Relaxed structures from a DFT study of an adlayer of Cp on Al-terminated Al3Ti(110)

They can include metastable forms and reference structures, such as a clean host or a free molecule. Learned potentials proposed many of the starting structures, and made any amorphous part.

A slab (Al88C30H30Ti24), relaxed in rev-vdW-DF2 with the first 64 atoms held:
172
Lattice="13.8447 0 0 -3.1364 13.4847 0 0 0 27.5" pbc="T T F"
Al 2.4 0.843 6
Al 9.322 0.843 6
Al 0.277 2.528 6
Al 7.2 2.528 6
Al 5.077 4.214 6
Al 11.999 4.214 6
Al 2.954 5.9 6
Al 9.877 5.9 6
Al 0.832 7.585 6
Al 7.754 7.585 6
Al -1.291 9.271 6
Al 5.631 9.271 6
Al 3.509 10.956 6
Al 10.431 10.956 6
Al 1.386 12.642 6
Al 8.309 12.642 6
Al 0 0 7.355
Ti 6.922 0 7.355
Al 4.8 1.686 7.355
Ti 11.722 1.686 7.355
Ti 2.677 3.371 7.355
Al 9.599 3.371 7.355
Al 0.554 5.057 7.355
Ti 7.477 5.057 7.355
Ti -1.568 6.742 7.355
Al 5.354 6.742 7.355
Ti 3.232 8.428 7.355
Al 10.154 8.428 7.355
Al 1.109 10.114 7.355
Ti 8.031 10.114 7.355
Ti -1.014 11.799 7.355
Al 5.909 11.799 7.355
Al 2.4 0.843 8.71
Al 9.322 0.843 8.71
Al 0.277 2.528 8.71
Al 7.2 2.528 8.71
Al 5.077 4.214 8.71
Al 11.999 4.214 8.71
Al 2.954 5.9 8.71
Al 9.877 5.9 8.71
Al 0.832 7.585 8.71
Al 7.754 7.585 8.71
Al -1.291 9.271 8.71
Al 5.631 9.271 8.71
Al 3.509 10.956 8.71
Al 10.431 10.956 8.71
Al 1.386 12.642 8.71
Al 8.309 12.642 8.71
Ti 0 0 10.066
Al 6.922 0 10.066
Ti 4.8 1.686 10.066
Al 11.722 1.686 10.066
Al 2.677 3.371 10.066
Ti 9.599 3.371 10.066
Ti 0.554 5.057 10.066
Al 7.477 5.057 10.066
Al -1.568 6.742 10.066
Ti 5.354 6.742 10.066
Al 3.232 8.428 10.066
Ti 10.154 8.428 10.066
Ti 1.109 10.114 10.066
Al 8.031 10.114 10.066
Al -1.014 11.799 10.066
Ti 5.909 11.799 10.066
Al 2.397 0.839 11.398
Al 9.32 0.838 11.387
Al 0.278 2.532 11.41
Al 7.197 2.522 11.407
Al 5.073 4.207 11.406
Al 11.998 4.217 11.402
Al 2.956 5.902 11.415
Al 9.87 5.898 11.381
Al 0.831 7.592 11.414
Al 7.755 7.579 11.383
Al -1.297 9.272 11.407
Al 5.638 9.271 11.412
Al 3.508 10.96 11.413
Al 10.434 10.959 11.412
Al 1.374 12.636 11.389
Al 8.315 12.641 11.378
Ti 11.706 1.68 12.748
Ti 2.671 3.38 12.735
Ti 12.256 6.737 12.733
Ti 8.024 10.104 12.724
Ti 3.801 13.476 12.731
Ti 7.472 5.05 12.751
Ti 3.27 8.469 12.771
Ti -1.013 11.805 12.834
Al 4.819 1.703 12.944
Al 10.158 8.453 12.914
Al 5.887 11.754 12.87
Al 0.004 0.016 12.99
Al 9.585 3.36 12.978
Al 0.533 5.05 12.959
Al 5.324 6.712 13.006
Al 1.112 10.098 13.009
Al 9.303 0.801 14.012
Al 9.857 5.917 13.995
Al 7.764 7.577 14.007
Al 8.281 12.649 13.995
Al 1.488 12.674 14.043
Al 2.414 0.967 14.057
Al 11.942 4.227 14.133
Al 2.92 5.805 14.122
Al 0.763 7.55 14.13
Al -1.367 9.192 14.131
Al 0.22 2.549 14.161
Al 7.225 2.514 14.159
Al 5.093 4.196 14.155
Al 5.661 9.242 14.186
Al 10.336 10.929 14.15
Al 3.572 10.956 14.204
H -1.099 11.723 15.125
C -0.456 12.479 15.623
H 6.463 11.268 15.808
H 3.828 6.985 15.994
H 1.882 8.672 15.997
H 1.321 11.234 16.135
C 2.213 0.221 16.204
H 1.172 0.535 16.2
C 2.805 6.645 16.193
C 1.703 7.616 16.219
C 5.615 10.701 16.187
C 0.838 12.21 16.178
C 6.435 2.559 16.325
C 12.808 4.08 16.307
H -0.693 5.113 16.299
H 4.072 12.309 16.346
H 6.265 1.484 16.359
C -0.154 2.925 16.378
C 5.378 3.55 16.36
C -1.996 9.546 16.362
C 10.799 10.57 16.377
C 4.286 11.239 16.387
H 4.324 3.29 16.46
H 0.91 3.017 16.613
C 7.648 3.231 16.636
C 11.495 3.632 16.585
H 10.611 4.267 16.646
C 11.207 8.308 16.632
H -0.951 9.771 16.598
H 10.989 11.623 16.598
C 12.861 1.814 16.741
H 8.626 2.758 16.713
C 5.985 4.792 16.71
H 11.695 7.334 16.658
C 9.58 9.904 16.663
H 8.609 10.388 16.75
C 11.537 2.236 16.826
C 7.367 4.597 16.842
H 5.467 5.742 16.834
C 9.829 8.525 16.784
C 5.665 9.431 16.812
H 13.191 0.788 16.902
H 6.547 8.796 16.887
H 10.682 1.596 17.036
H 9.08 7.754 16.96
C 3.216 0.675 17.112
H 8.102 5.372 17.05
C 2.479 5.639 17.144
C 1.139 13.258 17.099
C 0.775 7.154 17.183
C 3.589 10.293 17.206
H 3.092 4.773 17.383
C 4.413 9.195 17.437
H -0.148 7.657 17.465
H 2.581 10.412 17.601
H 3.149 1.572 17.725
C 1.238 5.939 17.72
H 2.044 13.324 17.702
H 4.141 8.303 17.997
H 0.712 5.327 18.451

A slab (Al88C35H35Ti24), relaxed in rev-vdW-DF2 with the first 64 atoms held:
182
Lattice="13.8447 0 0 -3.1364 13.4847 0 0 0 27.5" pbc="T T F"
Al 2.4 0.843 6
Al 9.322 0.843 6
Al 0.277 2.528 6
Al 7.2 2.528 6
Al 5.077 4.214 6
Al 11.999 4.214 6
Al 2.954 5.9 6
Al 9.877 5.9 6
Al 0.832 7.585 6
Al 7.754 7.585 6
Al -1.291 9.271 6
Al 5.631 9.271 6
Al 3.509 10.956 6
Al 10.431 10.956 6
Al 1.386 12.642 6
Al 8.309 12.642 6
Al 0 0 7.355
Ti 6.922 0 7.355
Al 4.8 1.686 7.355
Ti 11.722 1.686 7.355
Ti 2.677 3.371 7.355
Al 9.599 3.371 7.355
Al 0.554 5.057 7.355
Ti 7.477 5.057 7.355
Ti -1.568 6.742 7.355
Al 5.354 6.742 7.355
Ti 3.232 8.428 7.355
Al 10.154 8.428 7.355
Al 1.109 10.114 7.355
Ti 8.031 10.114 7.355
Ti -1.014 11.799 7.355
Al 5.909 11.799 7.355
Al 2.4 0.843 8.71
Al 9.322 0.843 8.71
Al 0.277 2.528 8.71
Al 7.2 2.528 8.71
Al 5.077 4.214 8.71
Al 11.999 4.214 8.71
Al 2.954 5.9 8.71
Al 9.877 5.9 8.71
Al 0.832 7.585 8.71
Al 7.754 7.585 8.71
Al -1.291 9.271 8.71
Al 5.631 9.271 8.71
Al 3.509 10.956 8.71
Al 10.431 10.956 8.71
Al 1.386 12.642 8.71
Al 8.309 12.642 8.71
Ti 0 0 10.066
Al 6.922 0 10.066
Ti 4.8 1.686 10.066
Al 11.722 1.686 10.066
Al 2.677 3.371 10.066
Ti 9.599 3.371 10.066
Ti 0.554 5.057 10.066
Al 7.477 5.057 10.066
Al -1.568 6.742 10.066
Ti 5.354 6.742 10.066
Al 3.232 8.428 10.066
Ti 10.154 8.428 10.066
Ti 1.109 10.114 10.066
Al 8.031 10.114 10.066
Al -1.014 11.799 10.066
Ti 5.909 11.799 10.066
Al 9.331 0.839 11.402
Al 2.401 0.856 11.394
Al 0.289 2.533 11.395
Al 7.199 2.534 11.396
Al 5.083 4.219 11.397
Al 12.003 4.21 11.4
Al 2.96 5.908 11.407
Al 9.887 5.893 11.402
Al 0.84 7.589 11.41
Al 7.752 7.589 11.41
Al -1.296 9.276 11.397
Al 5.633 9.27 11.41
Al 3.502 10.961 11.401
Al 10.433 10.952 11.39
Al 1.385 12.644 11.402
Al 8.309 12.644 11.41
Ti 6.952 0.04 12.734
Ti 2.712 3.411 12.741
Ti 7.503 5.087 12.747
Ti -1.535 6.777 12.74
Ti 8.04 10.119 12.745
Ti -0.993 11.841 12.735
Ti 11.748 1.697 12.753
Ti 3.245 8.447 12.763
Al 4.861 1.764 12.915
Al 9.657 3.436 12.929
Al 0.622 5.136 12.91
Al 5.413 6.814 12.945
Al 10.211 8.494 12.945
Al 1.16 10.185 12.941
Al 5.972 11.873 12.934
Al 0.032 0.036 12.986
Al 2.423 0.896 14.031
Al 0.33 2.564 14.029
Al 7.269 2.617 14.144
Al 12.103 4.287 14.122
Al 9.966 5.982 14.148
Al -1.233 9.342 14.142
Al 10.501 11.035 14.101
Al 3.578 11.063 14.141
Al 1.445 12.77 14.13
Al 9.37 0.902 14.167
Al 5.141 4.283 14.153
Al 3.009 5.966 14.183
Al 0.89 7.656 14.191
Al 7.827 7.671 14.186
Al 5.696 9.351 14.179
Al 8.374 12.723 14.169
H 0.537 5.108 15.697
H 5.428 6.839 15.74
H 10.878 3.061 15.834
H 6.039 11.842 15.757
H 0.546 11.39 15.886
H 6.314 1.376 16.045
H 4.183 2.914 16.109
C 11.067 4.091 16.137
H 8.973 4.852 16.095
C 1.181 5.882 16.102
C 6.064 7.632 16.123
H 2.687 9.888 16.107
H 9.588 9.975 16.103
C 1.525 11.797 16.142
C 6.652 12.662 16.119
C 6.38 2.452 16.214
C 10.028 5.111 16.217
H 11.571 8.253 16.233
C 10.629 10.296 16.192
C 5.192 3.296 16.281
C -2.125 9.333 16.296
C 2.721 10.971 16.251
C 8.046 12.587 16.416
C 9.316 0.45 16.525
H 3.015 4.731 16.535
C 2.54 5.707 16.48
H 7.939 6.533 16.543
C 0.775 7.191 16.483
H -0.265 7.497 16.542
C 7.436 7.492 16.482
C 5.634 8.932 16.514
H 8.57 11.641 16.517
H 8.261 0.69 16.616
H 4.588 9.219 16.588
C 11.082 11.496 16.815
H 10.53 12.427 16.89
C 1.732 12.943 16.95
C 7.383 3.097 16.991
C 12.13 4.504 16.971
C -1.073 9.983 16.988
H 4.161 0.277 17.078
C 11.534 0.322 17.088
H -0.795 3.944 17.141
C 5.527 4.407 17.099
C 10.514 6.104 17.118
C 3.597 11.646 17.144
C 10.405 1.121 17.171
H 8.394 2.739 17.153
C 2.934 6.889 17.192
C 1.872 7.779 17.195
C 7.807 8.679 17.193
C 6.724 9.546 17.209
H -0.116 9.542 17.252
C -1.457 11.306 17.27
H 4.863 5.213 17.387
H 9.977 7 17.424
H 12.518 0.583 17.472
C 6.866 4.294 17.5
C 11.797 5.747 17.546
H 4.571 11.294 17.472
C 3.006 12.853 17.54
H 10.361 2.092 17.655
H 3.903 7.069 17.651
H 1.87 8.756 17.675
H 8.769 8.862 17.667
H 6.708 10.526 17.68
H -0.837 12.06 17.749
H 7.407 5.011 18.114
H 6.592 0.113 18.194
H -1.413 6.327 18.214

A slab (Al88C35H35Ti24), relaxed in rev-vdW-DF2 with the first 64 atoms held:
182
Lattice="13.8447 0 0 -3.1364 13.4847 0 0 0 27.5" pbc="T T F"
Al 2.4 0.843 6
Al 9.322 0.843 6
Al 0.277 2.528 6
Al 7.2 2.528 6
Al 5.077 4.214 6
Al 11.999 4.214 6
Al 2.954 5.9 6
Al 9.877 5.9 6
Al 0.832 7.585 6
Al 7.754 7.585 6
Al -1.291 9.271 6
Al 5.631 9.271 6
Al 3.509 10.956 6
Al 10.431 10.956 6
Al 1.386 12.642 6
Al 8.309 12.642 6
Al 0 0 7.355
Ti 6.922 0 7.355
Al 4.8 1.686 7.355
Ti 11.722 1.686 7.355
Ti 2.677 3.371 7.355
Al 9.599 3.371 7.355
Al 0.554 5.057 7.355
Ti 7.477 5.057 7.355
Ti -1.568 6.742 7.355
Al 5.354 6.742 7.355
Ti 3.232 8.428 7.355
Al 10.154 8.428 7.355
Al 1.109 10.114 7.355
Ti 8.031 10.114 7.355
Ti -1.014 11.799 7.355
Al 5.909 11.799 7.355
Al 2.4 0.843 8.71
Al 9.322 0.843 8.71
Al 0.277 2.528 8.71
Al 7.2 2.528 8.71
Al 5.077 4.214 8.71
Al 11.999 4.214 8.71
Al 2.954 5.9 8.71
Al 9.877 5.9 8.71
Al 0.832 7.585 8.71
Al 7.754 7.585 8.71
Al -1.291 9.271 8.71
Al 5.631 9.271 8.71
Al 3.509 10.956 8.71
Al 10.431 10.956 8.71
Al 1.386 12.642 8.71
Al 8.309 12.642 8.71
Ti 0 0 10.066
Al 6.922 0 10.066
Ti 4.8 1.686 10.066
Al 11.722 1.686 10.066
Al 2.677 3.371 10.066
Ti 9.599 3.371 10.066
Ti 0.554 5.057 10.066
Al 7.477 5.057 10.066
Al -1.568 6.742 10.066
Ti 5.354 6.742 10.066
Al 3.232 8.428 10.066
Ti 10.154 8.428 10.066
Ti 1.109 10.114 10.066
Al 8.031 10.114 10.066
Al -1.014 11.799 10.066
Ti 5.909 11.799 10.066
Al 9.331 0.84 11.403
Al 2.401 0.857 11.394
Al 0.289 2.534 11.394
Al 7.199 2.535 11.395
Al 5.083 4.22 11.399
Al 12.003 4.211 11.401
Al 2.96 5.909 11.405
Al 9.887 5.893 11.4
Al 0.839 7.589 11.411
Al 7.751 7.589 11.411
Al -1.296 9.277 11.395
Al 5.634 9.271 11.407
Al 3.503 10.961 11.403
Al 10.433 10.953 11.392
Al 1.385 12.645 11.402
Al 8.309 12.645 11.408
Ti 6.95 0.041 12.735
Ti 2.712 3.413 12.741
Ti 7.503 5.088 12.747
Ti -1.535 6.78 12.738
Ti 8.039 10.122 12.745
Ti -0.993 11.842 12.735
Ti 11.748 1.699 12.752
Ti 3.246 8.449 12.764
Al 4.86 1.766 12.917
Al 9.658 3.438 12.93
Al 0.622 5.138 12.909
Al 5.414 6.815 12.945
Al 10.21 8.496 12.946
Al 1.161 10.187 12.942
Al 5.971 11.876 12.934
Al 0.031 0.037 12.985
Al 2.423 0.896 14.032
Al 0.331 2.565 14.027
Al 7.267 2.619 14.139
Al 12.108 4.293 14.123
Al 9.967 5.982 14.143
Al -1.236 9.345 14.138
Al 10.499 11.038 14.105
Al 3.58 11.065 14.148
Al 1.443 12.768 14.131
Al 9.368 0.906 14.17
Al 5.142 4.29 14.16
Al 3.005 5.967 14.176
Al 0.89 7.661 14.194
Al 7.831 7.675 14.188
Al 5.695 9.35 14.17
Al 8.373 12.727 14.166
H 0.576 5.081 15.694
H 5.366 6.903 15.746
H 6.076 11.823 15.764
H 10.943 3.059 15.852
H 0.561 11.341 15.879
H 6.271 1.392 16.031
H 4.167 2.965 16.127
C 11.107 4.097 16.142
H 8.994 4.811 16.074
C 1.199 5.871 16.1
C 6.036 7.668 16.125
H 2.734 9.891 16.135
H 9.574 10.024 16.118
C 1.528 11.771 16.143
C 6.672 12.657 16.121
C 6.355 2.465 16.214
C 10.042 5.092 16.212
H 11.523 8.265 16.221
C 10.62 10.328 16.195
C 5.184 3.333 16.282
C -2.155 9.341 16.299
C 2.744 10.976 16.262
C 7.416 7.479 16.444
C 8.063 12.61 16.427
C 9.31 0.443 16.509
C 2.552 5.725 16.501
H 7.877 6.498 16.502
C 0.763 7.179 16.459
H -0.286 7.457 16.516
H 8.609 11.678 16.53
H 8.251 0.661 16.6
H 3.052 4.763 16.56
C 5.657 8.968 16.553
H 4.627 9.301 16.635
C 11.098 11.515 16.829
H 10.566 12.457 16.908
C 1.707 12.932 16.933
C 7.373 3.088 16.985
C 12.149 4.537 16.991
C -1.092 9.963 16.997
H 4.115 0.251 17.051
C 11.528 0.358 17.086
H 8.376 2.709 17.143
C 5.547 4.438 17.1
C 10.492 6.095 17.117
C 3.603 11.685 17.148
C 10.385 1.137 17.156
H -0.764 4.001 17.173
C 2.918 6.922 17.203
C 1.841 7.793 17.181
C 7.838 8.644 17.167
C 6.782 9.542 17.225
H -0.147 9.498 17.262
C -1.449 11.293 17.287
H 4.903 5.261 17.389
H 9.93 6.976 17.418
H 12.508 0.639 17.47
C 6.883 4.297 17.496
H 4.587 11.363 17.48
C 2.983 12.882 17.526
H 10.321 2.111 17.633
C 11.78 5.77 17.561
H 8.816 8.793 17.619
H 3.878 7.122 17.672
H 1.817 8.774 17.651
H 6.805 10.515 17.709
H -0.813 12.028 17.774
H 7.443 5.001 18.108
H 6.549 0.161 18.171
H -1.454 6.367 18.236

A slab (Al88C35H35Ti24), relaxed in rev-vdW-DF2 with the first 64 atoms held:
182
Lattice="13.8447 0 0 -3.1364 13.4847 0 0 0 27.5" pbc="T T F"
Al 2.4 0.843 6
Al 9.322 0.843 6
Al 0.277 2.528 6
Al 7.2 2.528 6
Al 5.077 4.214 6
Al 11.999 4.214 6
Al 2.954 5.9 6
Al 9.877 5.9 6
Al 0.832 7.585 6
Al 7.754 7.585 6
Al -1.291 9.271 6
Al 5.631 9.271 6
Al 3.509 10.956 6
Al 10.431 10.956 6
Al 1.386 12.642 6
Al 8.309 12.642 6
Al 0 0 7.355
Ti 6.922 0 7.355
Al 4.8 1.686 7.355
Ti 11.722 1.686 7.355
Ti 2.677 3.371 7.355
Al 9.599 3.371 7.355
Al 0.554 5.057 7.355
Ti 7.477 5.057 7.355
Ti -1.568 6.742 7.355
Al 5.354 6.742 7.355
Ti 3.232 8.428 7.355
Al 10.154 8.428 7.355
Al 1.109 10.114 7.355
Ti 8.031 10.114 7.355
Ti -1.014 11.799 7.355
Al 5.909 11.799 7.355
Al 2.4 0.843 8.71
Al 9.322 0.843 8.71
Al 0.277 2.528 8.71
Al 7.2 2.528 8.71
Al 5.077 4.214 8.71
Al 11.999 4.214 8.71
Al 2.954 5.9 8.71
Al 9.877 5.9 8.71
Al 0.832 7.585 8.71
Al 7.754 7.585 8.71
Al -1.291 9.271 8.71
Al 5.631 9.271 8.71
Al 3.509 10.956 8.71
Al 10.431 10.956 8.71
Al 1.386 12.642 8.71
Al 8.309 12.642 8.71
Ti 0 0 10.066
Al 6.922 0 10.066
Ti 4.8 1.686 10.066
Al 11.722 1.686 10.066
Al 2.677 3.371 10.066
Ti 9.599 3.371 10.066
Ti 0.554 5.057 10.066
Al 7.477 5.057 10.066
Al -1.568 6.742 10.066
Ti 5.354 6.742 10.066
Al 3.232 8.428 10.066
Ti 10.154 8.428 10.066
Ti 1.109 10.114 10.066
Al 8.031 10.114 10.066
Al -1.014 11.799 10.066
Ti 5.909 11.799 10.066
Al 2.403 0.843 11.402
Al 9.33 0.851 11.405
Al 0.284 2.523 11.402
Al 7.204 2.536 11.399
Al 5.083 4.215 11.395
Al 11.999 4.216 11.408
Al 2.95 5.907 11.403
Al 9.881 5.898 11.41
Al 0.835 7.586 11.409
Al 7.746 7.593 11.4
Al -1.295 9.271 11.391
Al 5.628 9.274 11.401
Al 3.511 10.969 11.395
Al 10.438 10.953 11.395
Al 1.399 12.646 11.394
Al 8.311 12.65 11.41
Ti 6.955 0.043 12.741
Ti 2.711 3.408 12.735
Ti 7.501 5.089 12.747
Ti -1.562 6.752 12.745
Ti 8.061 10.154 12.738
Ti -0.976 11.829 12.735
Ti 11.739 1.704 12.763
Ti 3.239 8.456 12.753
Al 0.06 0.066 12.942
Al 4.864 1.762 12.917
Al 9.657 3.445 12.945
Al 0.615 5.135 12.935
Al 5.406 6.814 12.931
Al 10.207 8.498 12.946
Al 5.972 11.883 12.909
Al 1.138 10.152 12.985
Al 3.532 11.017 14.027
Al 1.433 12.677 14.032
Al 2.51 0.927 14.131
Al 0.367 2.622 14.147
Al 5.151 4.3 14.14
Al 7.814 7.692 14.144
Al -1.227 9.355 14.104
Al 5.683 9.394 14.123
Al 10.491 11.026 14.138
Al 9.378 0.909 14.178
Al 7.259 2.609 14.159
Al 12.063 4.296 14.172
Al 3.006 5.958 14.169
Al 9.945 5.993 14.187
Al 0.901 7.667 14.166
Al 8.369 12.714 14.192
H 9.748 3.422 15.744
H 5.926 11.828 15.695
H 0.541 5.221 15.764
H 4.746 7.983 15.855
H -1.811 13.228 15.879
H 4.181 3.052 16.032
C 1.524 0.782 16.142
H 6.191 1.361 16.129
H 13.262 1.528 16.133
C 10.344 4.246 16.124
C 1.218 5.992 16.121
H 6.891 6.478 16.074
H 11.834 8.222 16.116
C 5.721 8.377 16.144
C 6.555 12.614 16.1
C 5.206 3.378 16.213
C 6.93 7.562 16.211
C -1.951 9.31 16.195
H 9.681 9.725 16.218
C 0.472 1.785 16.262
C 6.317 2.435 16.285
C 10.692 10.13 16.295
C 0.856 7.338 16.424
C 9.246 0.418 16.497
C 11.7 4.17 16.544
C 9.85 5.545 16.45
C 2.567 5.796 16.513
H 8.791 5.775 16.506
H -0.176 7.656 16.528
H 8.434 11.524 16.518
C 7.926 12.483 16.463
H 8.195 0.686 16.558
H 12.254 3.239 16.627
H 3.021 4.814 16.602
C -0.903 10.043 16.829
C 2.613 1.221 16.935
H 0.135 9.737 16.91
C 5.582 4.511 16.984
C 5.917 9.491 16.993
C 11.058 11.307 16.992
H 3.561 0.695 17.053
C 0.965 2.781 17.15
C 7.309 3.039 17.104
H 4.984 5.403 17.141
C 1.981 7.938 17.084
C 7.809 8.226 17.115
C 11.419 0.187 17.182
C 10.329 1.043 17.2
C 12.006 5.393 17.221
C 10.892 6.217 17.171
C 2.999 7.001 17.157
H 5.187 10.278 17.176
C -1.411 11.259 17.284
H 10.392 12.124 17.254
H 8.256 2.598 17.395
H 8.794 7.876 17.413
C 2.271 2.45 17.529
H 0.426 3.665 17.483
C 6.869 4.309 17.499
H 2.033 8.956 17.467
H 3.962 7.16 17.635
H 10.816 7.202 17.626
C 7.203 9.407 17.561
H 12.38 0.384 17.653
H 10.309 2.024 17.667
H -0.894 5.634 17.702
H -0.838 12.044 17.771
H 7.427 5.014 18.111
H 2.917 3.042 18.176
H 7.649 10.136 18.235

A slab (Al88C35H35Ti24), relaxed in rev-vdW-DF2 with the first 64 atoms held:
182
Lattice="13.8447 0 0 -3.1364 13.4847 0 0 0 27.5" pbc="T T F"
Al 2.4 0.843 6
Al 9.322 0.843 6
Al 0.277 2.528 6
Al 7.2 2.528 6
Al 5.077 4.214 6
Al 11.999 4.214 6
Al 2.954 5.9 6
Al 9.877 5.9 6
Al 0.832 7.585 6
Al 7.754 7.585 6
Al -1.291 9.271 6
Al 5.631 9.271 6
Al 3.509 10.956 6
Al 10.431 10.956 6
Al 1.386 12.642 6
Al 8.309 12.642 6
Al 0 0 7.355
Ti 6.922 0 7.355
Al 4.8 1.686 7.355
Ti 11.722 1.686 7.355
Ti 2.677 3.371 7.355
Al 9.599 3.371 7.355
Al 0.554 5.057 7.355
Ti 7.477 5.057 7.355
Ti -1.568 6.742 7.355
Al 5.354 6.742 7.355
Ti 3.232 8.428 7.355
Al 10.154 8.428 7.355
Al 1.109 10.114 7.355
Ti 8.031 10.114 7.355
Ti -1.014 11.799 7.355
Al 5.909 11.799 7.355
Al 2.4 0.843 8.71
Al 9.322 0.843 8.71
Al 0.277 2.528 8.71
Al 7.2 2.528 8.71
Al 5.077 4.214 8.71
Al 11.999 4.214 8.71
Al 2.954 5.9 8.71
Al 9.877 5.9 8.71
Al 0.832 7.585 8.71
Al 7.754 7.585 8.71
Al -1.291 9.271 8.71
Al 5.631 9.271 8.71
Al 3.509 10.956 8.71
Al 10.431 10.956 8.71
Al 1.386 12.642 8.71
Al 8.309 12.642 8.71
Ti 0 0 10.066
Al 6.922 0 10.066
Ti 4.8 1.686 10.066
Al 11.722 1.686 10.066
Al 2.677 3.371 10.066
Ti 9.599 3.371 10.066
Ti 0.554 5.057 10.066
Al 7.477 5.057 10.066
Al -1.568 6.742 10.066
Ti 5.354 6.742 10.066
Al 3.232 8.428 10.066
Ti 10.154 8.428 10.066
Ti 1.109 10.114 10.066
Al 8.031 10.114 10.066
Al -1.014 11.799 10.066
Ti 5.909 11.799 10.066
Al 2.386 0.834 11.394
Al 9.331 0.841 11.399
Al 0.275 2.535 11.408
Al 7.2 2.524 11.406
Al 5.07 4.208 11.399
Al 12.007 4.213 11.413
Al 2.957 5.902 11.408
Al 9.872 5.887 11.381
Al 0.831 7.598 11.399
Al 7.753 7.576 11.377
Al -1.299 9.27 11.399
Al 5.637 9.278 11.408
Al 3.511 10.961 11.403
Al 10.431 10.959 11.39
Al 1.374 12.635 11.397
Al 8.315 12.655 11.381
Ti 2.67 3.38 12.727
Ti 7.466 5.055 12.739
Ti 12.261 6.738 12.713
Ti 3.253 8.456 12.748
Ti 8.032 10.089 12.716
Ti 3.778 13.477 12.72
Ti -1.017 11.79 12.823
Ti 11.716 1.675 12.87
Al 0.547 5.069 12.894
Al 10.157 8.429 12.902
Al 5.892 11.768 12.888
Al 4.814 1.711 12.967
Al 9.56 3.339 12.984
Al 5.314 6.716 13.001
Al 1.107 10.096 13.009
Al -3.134 13.47 12.976
Al 9.848 5.905 13.999
Al 7.757 7.574 13.993
Al 8.288 12.53 14.022
Al 9.178 0.771 14.05
Al 2.417 0.942 14.052
Al 0.294 2.591 14.135
Al 5.069 4.23 14.131
Al 11.969 4.276 14.13
Al 2.902 5.814 14.123
Al 0.778 7.559 14.121
Al -1.351 9.17 14.118
Al 10.383 10.867 14.109
Al 1.49 12.685 14.059
Al 7.164 2.565 14.172
Al 5.643 9.225 14.165
Al 3.545 10.936 14.166
H 11.816 1.73 15.04
H -1.066 11.685 15.204
C 11.179 0.904 15.472
C -0.473 12.471 15.702
H -0.518 5.466 15.847
H 3.725 7.038 15.948
H 6.569 10.862 15.862
H 1.82 8.737 15.979
C 9.899 1.17 16.096
H 9.441 2.155 16.053
C -0.8 4.454 16.135
H 9.655 12.988 16.123
C 2.149 0.223 16.207
H 1.097 0.501 16.184
H 1.255 3.558 16.215
C 2.71 6.694 16.192
C 1.63 7.692 16.246
C 5.643 10.377 16.169
H 1.386 11.358 16.223
C 0.848 12.305 16.226
C 8.603 13.257 16.17
C 0.181 3.382 16.314
H 4.312 12.183 16.254
C 6.818 2.778 16.407
H 4.565 2.861 16.362
C 5.508 3.407 16.367
C -1.933 9.488 16.352
C 10.826 10.471 16.37
C 4.392 11.099 16.361
H 6.959 1.718 16.63
C 5.692 4.786 16.62
H 11.843 7.271 16.635
C 11.315 8.223 16.601
H -0.899 9.749 16.592
C 9.629 9.758 16.63
H 10.992 11.521 16.62
C 7.749 3.816 16.745
H 4.912 5.536 16.702
C 9.928 8.388 16.738
H 8.636 10.197 16.703
C 7.07 5.027 16.831
H 8.819 3.696 16.902
C 11.919 4.126 16.939
H 9.207 7.588 16.897
C 5.55 9.169 16.913
H 11.015 4.731 17.027
H 7.517 5.999 17.027
H 6.331 8.411 16.985
C 3.149 0.784 17.06
C 1.121 13.427 17.067
C 9.722 0.231 17.152
C -0.389 2.472 17.247
C 2.427 5.742 17.212
C 3.606 10.311 17.247
C 7.692 12.875 17.197
C 0.77 7.303 17.302
H 3.017 4.854 17.436
H 5.181 0.105 17.62
H 0.086 1.574 17.637
H 3.045 1.715 17.616
C 12.172 2.91 17.6
H -0.115 7.842 17.632
C 4.297 9.132 17.554
H 2.627 10.576 17.642
H 8.861 0.184 17.818
C 1.239 6.102 17.86
H 7.843 12.059 17.902
H 11.477 2.377 18.247
H 3.919 8.318 18.17
H 0.743 5.528 18.641
